Relaxed structures from a DFT study of atomic I adsorbed on Si-terminated tetragonal MoSi2(112) precovered with 19.4 Mo per nm²

They can include metastable forms and reference structures, such as a clean host or a free molecule. Learned potentials proposed many of the starting structures, and made any amorphous part.

A slab (IMo48Si60), relaxed in rev-vdW-DF2 with the first 48 atoms held:
109
Lattice="12.8556 0 0 -3.222 9.6417 0 0 0 27.5" pbc="T T F"
Si 3.178 3.18 6
Si 9.606 3.18 6
Si -0.039 6.394 6
Si 6.389 6.394 6
Si 3.172 9.608 6
Si 9.6 9.608 6
Si 5.609 2.397 6.673
Si 12.036 2.397 6.673
Si 2.392 5.611 6.673
Si 8.82 5.611 6.673
Si -0.825 8.825 6.673
Si 5.603 8.825 6.673
Mo 1.581 1.583 7.321
Mo 8.009 1.583 7.321
Mo 4.793 4.797 7.321
Mo 11.22 4.797 7.321
Mo 1.576 8.011 7.321
Mo 8.004 8.011 7.321
Si 3.982 0.769 7.968
Si 10.41 0.769 7.968
Si 0.765 3.983 7.968
Si 7.193 3.983 7.968
Si 3.977 7.197 7.968
Si 10.404 7.197 7.968
Si 3.196 3.199 8.641
Si 9.624 3.199 8.641
Si -0.02 6.413 8.641
Si 6.407 6.413 8.641
Si 3.191 9.627 8.641
Si 9.619 9.627 8.641
Mo 5.597 2.385 9.289
Mo 12.024 2.385 9.289
Mo 2.38 5.599 9.289
Mo 8.808 5.599 9.289
Mo -0.836 8.813 9.289
Mo 5.591 8.813 9.289
Si 1.57 1.571 9.937
Si 7.997 1.571 9.937
Si 4.781 4.785 9.937
Si 11.209 4.785 9.937
Si 1.564 7.999 9.937
Si 7.992 7.999 9.937
Si 4 0.787 10.609
Si 10.428 0.787 10.609
Si 0.784 4.001 10.609
Si 7.212 4.001 10.609
Si 3.995 7.215 10.609
Si 10.423 7.215 10.609
Mo 3.19 3.193 11.306
Mo 9.611 3.187 11.258
Mo -0.032 6.411 11.279
Mo 6.398 6.391 11.276
Mo 3.179 9.612 11.273
Mo 9.605 9.616 11.275
Si 5.591 2.379 11.932
Si 12.027 2.39 11.912
Si 2.374 5.599 11.938
Si 8.802 5.591 11.906
Si -0.844 8.819 11.929
Si 5.595 8.802 11.89
Si 11.229 4.812 12.529
Si 1.575 1.597 12.583
Si 8.021 1.567 12.553
Si 4.809 4.808 12.59
Si 1.57 8.032 12.596
Si 8.017 7.999 12.572
Mo 3.997 0.809 13.223
Mo 10.454 0.78 13.172
Mo 0.778 4.015 13.23
Mo 7.216 3.978 13.232
Mo 4.006 7.213 13.202
Mo 10.414 7.232 13.218
Si 9.611 3.188 13.913
Si 6.411 6.371 13.933
Si 3.181 3.212 14.022
Si -0.015 6.431 13.957
Si 3.182 9.616 13.951
Si 9.566 9.589 13.972
Si 8.811 5.58 14.547
Si 5.757 8.802 14.476
Si 12.013 2.488 14.609
Si -0.861 8.909 14.644
Si 5.72 2.416 14.677
Si 2.443 5.658 14.684
Mo 8.196 1.488 15.127
Mo 11.209 4.901 15.08
Mo 1.502 1.633 15.169
Mo 4.87 4.874 15.239
Mo 8.013 7.877 15.239
Mo 1.498 8.104 15.205
Mo 3.929 7.7 15.925
Mo 10.7 0.734 15.98
Mo 4.009 1.008 16.014
Mo -2.384 7.239 16.032
Mo 7.49 3.788 16.102
Mo 0.731 4.113 16.087
Mo 10.324 3.106 16.592
Mo 6.373 0.739 16.681
Mo 0.052 6.47 16.723
Mo -2.939 9.6 16.705
Mo 3.053 3.412 16.778
Mo 6.323 6.32 16.76
Mo 5.795 8.856 17.041
Mo 8.746 5.635 17.08
Mo 2.705 5.937 17.198
Mo 5.412 3.115 17.342
Mo -0.447 8.902 17.271
Mo -0.212 2.255 17.418
I 1.091 7.329 19.2

A slab (IMo48Si60), relaxed in rev-vdW-DF2 with the first 48 atoms held:
109
Lattice="12.8556 0 0 -3.222 9.6417 0 0 0 27.5" pbc="T T F"
Si 3.178 3.18 6
Si 9.606 3.18 6
Si -0.039 6.394 6
Si 6.389 6.394 6
Si 3.172 9.608 6
Si 9.6 9.608 6
Si 5.609 2.397 6.673
Si 12.036 2.397 6.673
Si 2.392 5.611 6.673
Si 8.82 5.611 6.673
Si -0.825 8.825 6.673
Si 5.603 8.825 6.673
Mo 1.581 1.583 7.321
Mo 8.009 1.583 7.321
Mo 4.793 4.797 7.321
Mo 11.22 4.797 7.321
Mo 1.576 8.011 7.321
Mo 8.004 8.011 7.321
Si 3.982 0.769 7.968
Si 10.41 0.769 7.968
Si 0.765 3.983 7.968
Si 7.193 3.983 7.968
Si 3.977 7.197 7.968
Si 10.404 7.197 7.968
Si 3.196 3.199 8.641
Si 9.624 3.199 8.641
Si -0.02 6.413 8.641
Si 6.407 6.413 8.641
Si 3.191 9.627 8.641
Si 9.619 9.627 8.641
Mo 5.597 2.385 9.289
Mo 12.024 2.385 9.289
Mo 2.38 5.599 9.289
Mo 8.808 5.599 9.289
Mo -0.836 8.813 9.289
Mo 5.591 8.813 9.289
Si 1.57 1.571 9.937
Si 7.997 1.571 9.937
Si 4.781 4.785 9.937
Si 11.209 4.785 9.937
Si 1.564 7.999 9.937
Si 7.992 7.999 9.937
Si 4 0.787 10.609
Si 10.428 0.787 10.609
Si 0.784 4.001 10.609
Si 7.212 4.001 10.609
Si 3.995 7.215 10.609
Si 10.423 7.215 10.609
Mo 3.193 3.194 11.266
Mo 9.605 3.179 11.275
Mo -0.03 6.409 11.287
Mo 6.396 6.405 11.267
Mo 3.181 9.61 11.277
Mo 9.61 9.619 11.27
Si 5.597 2.38 11.918
Si 12.009 2.374 11.913
Si 2.385 5.599 11.933
Si 8.806 5.589 11.906
Si -0.842 8.816 11.928
Si 5.584 8.807 11.941
Si 1.585 1.606 12.55
Si 8.027 1.572 12.589
Si 4.81 4.8 12.561
Si 11.208 4.789 12.564
Si 1.588 8.028 12.551
Si 8.016 8.024 12.566
Mo 3.991 0.802 13.243
Mo 10.437 0.774 13.244
Mo 0.76 4.024 13.17
Mo 7.226 3.996 13.212
Mo 10.428 7.202 13.182
Mo 4.01 7.207 13.258
Si 3.229 3.226 13.943
Si 6.441 6.429 13.91
Si 3.186 9.613 13.933
Si 12.849 0.001 13.969
Si 9.575 3.119 14.017
Si -0.037 6.404 13.955
Si -0.809 2.436 14.541
Si 5.627 2.329 14.603
Si 8.848 5.646 14.55
Si 2.472 5.689 14.68
Si -0.775 8.964 14.664
Si 5.605 8.745 14.75
Mo 1.584 1.754 15.112
Mo 4.943 4.822 15.136
Mo 1.605 8.074 15.136
Mo 7.979 1.511 15.203
Mo 11.15 4.75 15.161
Mo 8.107 8.006 15.159
Mo 0.754 4.247 15.907
Mo -2.187 7.226 15.901
Mo 10.63 0.76 16.044
Mo 7.346 3.999 15.951
Mo 3.84 0.982 16.209
Mo 4.029 7.101 16.273
Mo 3.118 3.924 16.598
Mo 6.478 6.75 16.602
Mo -2.586 9.613 16.594
Mo 3.065 9.567 16.746
Mo 9.695 3.146 16.812
Mo -0.602 2.393 17.077
Mo 5.544 2.526 17.089
Mo 8.919 5.741 17.115
Mo 1.655 6.353 17.245
Mo -0.125 8.271 17.193
Mo 5.394 9.425 17.262
Mo -0.809 5.651 17.549
I 10.234 4.423 19.332

A slab (IMo48Si60), relaxed in rev-vdW-DF2 with the first 48 atoms held:
109
Lattice="12.8556 0 0 -3.222 9.6417 0 0 0 27.5" pbc="T T F"
Si 3.178 3.18 6
Si 9.606 3.18 6
Si -0.039 6.394 6
Si 6.389 6.394 6
Si 3.172 9.608 6
Si 9.6 9.608 6
Si 5.609 2.397 6.673
Si 12.036 2.397 6.673
Si 2.392 5.611 6.673
Si 8.82 5.611 6.673
Si -0.825 8.825 6.673
Si 5.603 8.825 6.673
Mo 1.581 1.583 7.321
Mo 8.009 1.583 7.321
Mo 4.793 4.797 7.321
Mo 11.22 4.797 7.321
Mo 1.576 8.011 7.321
Mo 8.004 8.011 7.321
Si 3.982 0.769 7.968
Si 10.41 0.769 7.968
Si 0.765 3.983 7.968
Si 7.193 3.983 7.968
Si 3.977 7.197 7.968
Si 10.404 7.197 7.968
Si 3.196 3.199 8.641
Si 9.624 3.199 8.641
Si -0.02 6.413 8.641
Si 6.407 6.413 8.641
Si 3.191 9.627 8.641
Si 9.619 9.627 8.641
Mo 5.597 2.385 9.289
Mo 12.024 2.385 9.289
Mo 2.38 5.599 9.289
Mo 8.808 5.599 9.289
Mo -0.836 8.813 9.289
Mo 5.591 8.813 9.289
Si 1.57 1.571 9.937
Si 7.997 1.571 9.937
Si 4.781 4.785 9.937
Si 11.209 4.785 9.937
Si 1.564 7.999 9.937
Si 7.992 7.999 9.937
Si 4 0.787 10.609
Si 10.428 0.787 10.609
Si 0.784 4.001 10.609
Si 7.212 4.001 10.609
Si 3.995 7.215 10.609
Si 10.423 7.215 10.609
Mo 3.189 3.191 11.294
Mo 9.611 3.189 11.256
Mo -0.031 6.412 11.275
Mo 6.398 6.389 11.283
Mo 3.179 9.61 11.275
Mo 9.605 9.615 11.273
Si 5.587 2.373 11.938
Si 12.021 2.393 11.901
Si 2.382 5.598 11.937
Si 8.799 5.589 11.912
Si -0.848 8.818 11.933
Si 5.596 8.797 11.893
Si 11.227 4.815 12.521
Si 1.579 1.599 12.562
Si 8.023 1.567 12.556
Si 4.813 4.807 12.595
Si 1.574 8.034 12.592
Si 8.017 7.992 12.585
Mo 3.987 0.802 13.239
Mo 10.447 0.785 13.161
Mo 0.771 4.028 13.227
Mo 7.22 3.971 13.231
Mo 4.011 7.218 13.223
Mo 10.419 7.234 13.231
Si 9.603 3.19 13.928
Si 0 6.432 13.93
Si 3.179 9.628 13.942
Si 3.198 3.216 14.003
Si 6.421 6.346 13.981
Si 9.558 9.596 13.96
Si 11.998 2.519 14.535
Si 5.812 8.804 14.483
Si 8.814 5.567 14.559
Si 5.667 2.408 14.68
Si 2.415 5.626 14.671
Si -0.887 8.903 14.685
Mo 8.208 1.474 15.135
Mo 1.483 1.703 15.121
Mo -1.627 4.911 15.078
Mo 4.849 4.837 15.225
Mo 1.498 8.096 15.219
Mo 8.04 7.862 15.271
Mo 3.957 7.775 15.891
Mo 10.832 0.737 15.963
Mo 3.967 0.937 16.082
Mo 7.485 3.762 16.087
Mo -2.374 7.192 16.062
Mo 0.656 4.056 16.177
Mo 10.456 3.055 16.628
Mo 6.343 0.78 16.686
Mo 0.15 6.456 16.719
Mo -2.701 9.583 16.665
Mo 3.031 3.317 16.815
Mo 6.355 6.283 16.83
Mo 5.805 8.934 17.038
Mo 8.723 5.569 17.095
Mo 2.863 5.798 17.134
Mo 5.375 3.087 17.359
Mo -0.343 8.689 17.365
Mo -0.133 2.22 17.537
I 4.799 7.014 19.041

A slab (IMo48Si60), relaxed in rev-vdW-DF2 with the first 48 atoms held:
109
Lattice="12.8556 0 0 -3.222 9.6417 0 0 0 27.5" pbc="T T F"
Si 3.178 3.18 6
Si 9.606 3.18 6
Si -0.039 6.394 6
Si 6.389 6.394 6
Si 3.172 9.608 6
Si 9.6 9.608 6
Si 5.609 2.397 6.673
Si 12.036 2.397 6.673
Si 2.392 5.611 6.673
Si 8.82 5.611 6.673
Si -0.825 8.825 6.673
Si 5.603 8.825 6.673
Mo 1.581 1.583 7.321
Mo 8.009 1.583 7.321
Mo 4.793 4.797 7.321
Mo 11.22 4.797 7.321
Mo 1.576 8.011 7.321
Mo 8.004 8.011 7.321
Si 3.982 0.769 7.968
Si 10.41 0.769 7.968
Si 0.765 3.983 7.968
Si 7.193 3.983 7.968
Si 3.977 7.197 7.968
Si 10.404 7.197 7.968
Si 3.196 3.199 8.641
Si 9.624 3.199 8.641
Si -0.02 6.413 8.641
Si 6.407 6.413 8.641
Si 3.191 9.627 8.641
Si 9.619 9.627 8.641
Mo 5.597 2.385 9.289
Mo 12.024 2.385 9.289
Mo 2.38 5.599 9.289
Mo 8.808 5.599 9.289
Mo -0.836 8.813 9.289
Mo 5.591 8.813 9.289
Si 1.57 1.571 9.937
Si 7.997 1.571 9.937
Si 4.781 4.785 9.937
Si 11.209 4.785 9.937
Si 1.564 7.999 9.937
Si 7.992 7.999 9.937
Si 4 0.787 10.609
Si 10.428 0.787 10.609
Si 0.784 4.001 10.609
Si 7.212 4.001 10.609
Si 3.995 7.215 10.609
Si 10.423 7.215 10.609
Mo 3.183 3.183 11.274
Mo 9.611 3.189 11.272
Mo -0.025 6.407 11.298
Mo 6.391 6.401 11.259
Mo 3.184 9.603 11.274
Mo 9.608 9.624 11.275
Si 5.6 2.372 11.892
Si 12.016 2.388 11.933
Si 2.372 5.585 11.943
Si 8.801 5.608 11.91
Si -0.839 8.813 11.939
Si 5.583 8.799 11.912
Si 8.009 8.025 12.527
Si 1.579 1.604 12.594
Si 8.028 1.569 12.569
Si 4.801 4.779 12.561
Si 11.221 4.817 12.552
Si 1.603 8.026 12.585
Mo 4.015 0.788 13.211
Mo 10.431 0.795 13.223
Mo 0.77 4.015 13.241
Mo 7.227 3.999 13.17
Mo 3.997 7.186 13.24
Mo 10.407 7.241 13.229
Si 12.85 0.002 13.941
Si 6.384 6.396 13.937
Si 3.18 3.193 13.95
Si 9.563 3.172 13.951
Si 0 6.44 14.005
Si 3.219 9.592 13.963
Si 5.804 2.364 14.483
Si 8.793 5.709 14.585
Si 5.59 8.8 14.56
Si 11.98 2.476 14.676
Si 2.45 5.614 14.709
Si -0.784 8.852 14.674
Mo 4.969 4.68 15.147
Mo 11.159 4.921 15.096
Mo 7.996 8.108 15.085
Mo 8.075 1.478 15.208
Mo 1.491 1.667 15.229
Mo 1.657 8.09 15.211
Mo 3.959 1.333 15.909
Mo 7.56 3.942 15.977
Mo 10.481 0.757 16.067
Mo 0.762 4.151 16.094
Mo 4.283 6.999 16.072
Mo 10.321 7.307 16.143
Mo 10.161 3.16 16.627
Mo 7.18 6.279 16.627
Mo 0.128 0.03 16.738
Mo 3.128 3.983 16.717
Mo -0.196 6.547 16.76
Mo 2.995 9.466 16.922
Mo 5.882 2.393 17.032
Mo 5.484 8.861 17.088
Mo -0.395 9.069 17.161
Mo -0.346 2.268 17.377
Mo 2.173 6.347 17.36
Mo 9.492 5.436 17.455
I 1.622 8.478 19.201

A slab (IMo48Si60), relaxed in rev-vdW-DF2 with the first 48 atoms held:
109
Lattice="12.8556 0 0 -3.222 9.6417 0 0 0 27.5" pbc="T T F"
Si 3.178 3.18 6
Si 9.606 3.18 6
Si -0.039 6.394 6
Si 6.389 6.394 6
Si 3.172 9.608 6
Si 9.6 9.608 6
Si 5.609 2.397 6.673
Si 12.036 2.397 6.673
Si 2.392 5.611 6.673
Si 8.82 5.611 6.673
Si -0.825 8.825 6.673
Si 5.603 8.825 6.673
Mo 1.581 1.583 7.321
Mo 8.009 1.583 7.321
Mo 4.793 4.797 7.321
Mo 11.22 4.797 7.321
Mo 1.576 8.011 7.321
Mo 8.004 8.011 7.321
Si 3.982 0.769 7.968
Si 10.41 0.769 7.968
Si 0.765 3.983 7.968
Si 7.193 3.983 7.968
Si 3.977 7.197 7.968
Si 10.404 7.197 7.968
Si 3.196 3.199 8.641
Si 9.624 3.199 8.641
Si -0.02 6.413 8.641
Si 6.407 6.413 8.641
Si 3.191 9.627 8.641
Si 9.619 9.627 8.641
Mo 5.597 2.385 9.289
Mo 12.024 2.385 9.289
Mo 2.38 5.599 9.289
Mo 8.808 5.599 9.289
Mo -0.836 8.813 9.289
Mo 5.591 8.813 9.289
Si 1.57 1.571 9.937
Si 7.997 1.571 9.937
Si 4.781 4.785 9.937
Si 11.209 4.785 9.937
Si 1.564 7.999 9.937
Si 7.992 7.999 9.937
Si 4 0.787 10.609
Si 10.428 0.787 10.609
Si 0.784 4.001 10.609
Si 7.212 4.001 10.609
Si 3.995 7.215 10.609
Si 10.423 7.215 10.609
Mo 3.183 3.188 11.275
Mo 9.613 3.184 11.273
Mo -0.034 6.401 11.259
Mo 6.402 6.407 11.306
Mo 3.179 9.625 11.279
Mo 9.609 9.605 11.276
Si 5.589 2.392 11.929
Si 12.028 2.374 11.89
Si 2.383 5.604 11.912
Si 8.802 5.593 11.932
Si -0.843 8.805 11.906
Si 5.585 8.813 11.938
Si 1.585 8.026 12.53
Si 1.595 1.572 12.572
Si 8.003 1.604 12.596
Si 4.786 4.811 12.584
Si 11.233 4.782 12.552
Si 8.019 8.021 12.59
Mo 3.991 0.804 13.218
Mo 10.438 0.786 13.202
Mo 0.809 3.994 13.173
Mo 7.208 4.024 13.222
Mo 3.989 7.229 13.23
Mo 10.427 7.192 13.232
Si -0.034 6.402 13.913
Si 9.621 9.585 13.932
Si 6.418 0.003 13.957
Si 3.144 3.161 13.973
Si 9.615 3.189 13.951
Si 6.392 6.425 14.021
Si -0.668 2.374 14.477
Si -0.834 8.794 14.548
Si 5.574 2.481 14.642
Si 2.369 5.701 14.611
Si 8.931 5.632 14.677
Si 5.655 8.872 14.684
Mo -1.448 4.704 15.125
Mo 1.565 8.114 15.08
Mo 1.589 1.45 15.239
Mo 7.932 1.677 15.205
Mo 4.715 4.845 15.17
Mo 8.08 8.089 15.239
Mo 10.362 1.268 15.926
Mo 4.05 0.813 16.03
Mo 1.052 3.947 15.981
Mo 7.221 4.223 16.012
Mo -2.157 7.003 16.103
Mo 3.944 7.329 16.085
Mo 0.672 6.322 16.589
Mo 6.483 0.043 16.722
Mo 3.488 3.173 16.707
Mo 9.585 3.954 16.68
Mo 6.266 6.629 16.775
Mo 9.535 9.535 16.758
Mo -0.63 2.427 17.043
Mo -0.894 8.849 17.08
Mo 5.913 9.154 17.2
Mo 5.983 2.478 17.267
Mo 8.624 6.329 17.344
Mo 2.995 5.469 17.413
I 7.519 0.907 19.198
